Relaxed point defects in AgCu3In4Te8 (P1)

Each is one defect in a periodic cell, named by the atoms that it adds and removes. Nearby atoms may have rearranged, and its site needn't be the most stable one. Unless it was free, the lattice is the bulk crystal's, which may come from another functional.

One interstitial Cu atom (Ag3Cu10In12Te24, charge -1), relaxed in r2SCAN+rVV10:
49
Lattice="-9.3816 -7.0027 -0.0243 -9.383 7.0034 0.0248 3.1276 -1.3808 -11.2093" pbc="T T T"
Ag -2.978 -1.52 -11.154
Te -7.589 -3.519 -10.697
Te -4.562 3.533 -10.623
Te -1.745 -3.869 -10.515
In -9.35 -5.513 -9.844
In -6.233 1.436 -9.743
In -13.097 0.583 -9.498
Cu -14.598 -1.375 -8.982
Te 1.584 -0.744 -9.036
Te -10.472 -0.603 -8.956
Te -4.521 -0.641 -8.988
In -0.166 -2.918 -8.486
In -12.248 -2.665 -8.427
In -6.232 -2.767 -8.324
Te -10.902 -4.99 -7.533
Te -7.769 2.112 -7.47
Te -4.727 -4.833 -7.282
Cu -15.591 0.023 -7.051
Cu -3.117 0.066 -6.952
Cu -9.24 0.107 -6.85
Te -14.203 -2.097 -6.355
Te -8.01 -2.056 -6.253
Te -1.769 -2.044 -6.319
Cu -9.333 -4.192 -5.654
Cu -6.22 2.878 -5.586
Cu -3.075 -4.069 -5.489
Te -7.835 -6.242 -5.19
Te -10.927 0.897 -5.064
Te -4.718 0.853 -5.086
In -6.191 -1.411 -4.215
In -0.039 -1.351 -4.226
In -12.485 -1.308 -4.246
Te -10.77 -3.454 -3.627
Te -7.579 3.613 -3.528
Te -4.443 -3.471 -3.43
In -6.26 -5.557 -2.975
In -3.134 1.481 -2.853
In -9.313 1.517 -2.844
Te -1.773 -0.828 -2.062
Te -14.11 -0.731 -2.031
Te -7.848 -0.71 -2.042
Cu -9.396 -2.688 -1.642
Cu -6.209 4.253 -1.451
Cu -3.287 -2.758 -1.256
Te -7.968 -4.689 -1.011
Te -10.995 2.317 -0.755
Te -4.823 2.208 -0.731
Ag -9.399 -6.924 -0.235
Ag -12.322 0.015 -0.058

One interstitial Cu atom (Ag3Cu10In12Te24, atomic moments summing to 0.6 μB), relaxed in r2SCAN+rVV10:
49
Lattice="-9.3816 -7.0027 -0.0243 -9.383 7.0034 0.0248 3.1276 -1.3808 -11.2093" pbc="T T T"
Ag -3.004 -1.502 -11.152
Te -7.629 -3.484 -10.688
Te -1.701 -3.832 -10.556
Te -4.525 3.594 -10.596
In -9.359 -5.506 -9.853
In -6.217 1.474 -9.738
In -12.905 0.855 -9.612
Cu -14.541 -1.26 -8.988
Te 1.575 -0.725 -9.028
Te -4.518 -0.62 -8.984
Te -10.561 -0.649 -8.924
In -12.249 -2.779 -8.354
In -6.237 -2.744 -8.354
In -9.53 4.077 -8.423
Te -10.866 -5.042 -7.503
Te -7.775 2.085 -7.466
Te -4.749 -4.882 -7.372
Cu -6.235 -6.983 -7.08
Cu -3.115 0.043 -6.939
Cu -9.263 0.091 -6.849
Te -14.213 -2.084 -6.371
Te -8.008 -2.065 -6.276
Te -1.793 -2.078 -6.313
Cu -9.318 -4.182 -5.639
Cu -3.111 -4.132 -5.557
Cu -6.225 2.875 -5.593
Te -7.836 -6.238 -5.161
Te -10.928 0.891 -5.056
Te -4.707 0.86 -5.086
In -6.211 -1.382 -4.228
In -0.04 -1.378 -4.23
In -12.471 -1.316 -4.249
Te -10.748 -3.457 -3.607
Te -4.479 -3.481 -3.497
Te -7.577 3.598 -3.52
In -6.249 -5.579 -2.948
In -9.311 1.503 -2.836
In -3.127 1.48 -2.846
Te -1.771 -0.844 -2.063
Te -14.097 -0.75 -2.034
Te -7.849 -0.733 -2.036
Cu -9.405 -2.696 -1.581
Cu -6.211 4.253 -1.447
Cu -3.279 -2.816 -1.333
Te -7.997 -4.731 -0.967
Te -4.826 2.207 -0.729
Te -10.98 2.312 -0.74
Ag -0.06 0.057 -0.16
Ag -12.372 0.053 -0.035

One interstitial Cu atom (Ag6Cu19In24Te48, charge +1), relaxed in r2SCAN+rVV10:
97
Lattice="9.3825 -1.3811 -11.2095 6.2563 -14.0063 -0.0492 -6.254 -8.3835 -11.2336" pbc="T T T"
Te 7.968 -23.071 -20.258
Te 4.873 -16.134 -20.19
In 9.38 -18.214 -19.611
In 6.236 -11.176 -19.549
Te 10.95 -20.386 -18.757
Te 7.802 -13.375 -18.745
Cu 6.276 -15.372 -18.174
Cu 3.142 -8.365 -18.185
Te 7.602 -17.489 -17.554
Te 4.436 -10.479 -17.526
Cu 6.258 -19.567 -16.864
Cu 12.506 -19.581 -16.878
Cu 9.37 -12.577 -16.861
Cu 3.126 -12.572 -16.833
Te 4.663 -14.574 -16.33
Te 1.536 -7.568 -16.322
In 3.122 -16.792 -15.496
In 9.387 -16.796 -15.48
In -0.002 -9.792 -15.484
In 6.262 -9.803 -15.475
Te 4.893 -18.88 -14.796
Te 11.165 -18.89 -14.791
Te 1.759 -11.883 -14.766
Te 8.025 -11.889 -14.769
In 3.135 -20.969 -14.135
In -0.001 -13.973 -14.094
In 6.259 -13.975 -14.092
In 3.128 -6.968 -14.08
Te 13.967 -16.118 -13.449
Te 1.474 -16.21 -13.293
Te 7.737 -16.215 -13.282
Te -1.649 -9.2 -13.277
Te 4.604 -9.211 -13.28
Te 10.874 -9.207 -13.27
Cu -0.031 -18.205 -12.718
Cu 6.24 -18.221 -12.726
Cu -3.137 -11.209 -12.725
Cu 3.109 -11.221 -12.702
Cu 9.349 -11.181 -12.694
Cu 6.281 -4.178 -12.687
Te 1.448 -20.187 -12.026
Te -1.676 -13.178 -11.989
Te 4.577 -13.19 -11.992
Te 7.708 -6.266 -11.959
Te 1.451 -6.185 -11.972
Te 10.791 -13.166 -11.946
Cu 8.531 -3.844 -11.583
Ag -3.109 -15.404 -11.258
Ag 3.122 -15.406 -11.246
Ag 9.376 -15.422 -11.23
Ag 0.01 -8.407 -11.233
Ag 6.137 -8.486 -11.143
Te -1.45 -17.517 -10.704
Te 4.783 -17.528 -10.732
Te -4.597 -10.589 -10.697
Te 1.669 -10.521 -10.692
Te 7.918 -10.508 -10.676
Te 4.819 -3.514 -10.667
In 3.112 -19.6 -9.832
In -0.005 -12.594 -9.807
In 6.244 -12.609 -9.807
In 12.517 -12.586 -9.799
In 3.12 -5.59 -9.791
In 9.387 -5.715 -9.668
Te 1.692 -14.68 -9.011
Te 7.96 -14.677 -8.991
Te -1.433 -7.682 -9.006
Te 4.802 -7.659 -8.927
In 6.233 -16.827 -8.441
In 9.36 -9.864 -8.364
In 3.096 -9.831 -8.387
In 6.248 -2.817 -8.359
Te 4.681 -11.992 -7.536
Te 10.972 -12 -7.515
Te 1.553 -4.984 -7.521
Te 7.807 -4.995 -7.46
Cu 3.122 -13.97 -7.007
Cu 9.407 -13.964 -6.982
Cu -0.001 -6.968 -6.995
Cu 6.255 -6.968 -6.92
Te 4.435 -16.106 -6.395
Te 1.31 -9.098 -6.342
Te 7.577 -9.095 -6.328
Te 4.452 -2.095 -6.318
Cu 6.219 -11.172 -5.661
Cu 3.096 -4.173 -5.64
Te 1.524 -13.193 -5.145
Te 7.793 -13.15 -5.149
Te -1.599 -6.192 -5.126
Te 4.641 -6.161 -5.09
In 6.293 -15.41 -4.401
In 3.117 -8.395 -4.29
Te 4.892 -10.473 -3.569
Te 1.76 -3.486 -3.551
In 3.026 -12.447 -2.9
In 0.029 -5.606 -2.918
Ag 6.243 -14.011 -0.091
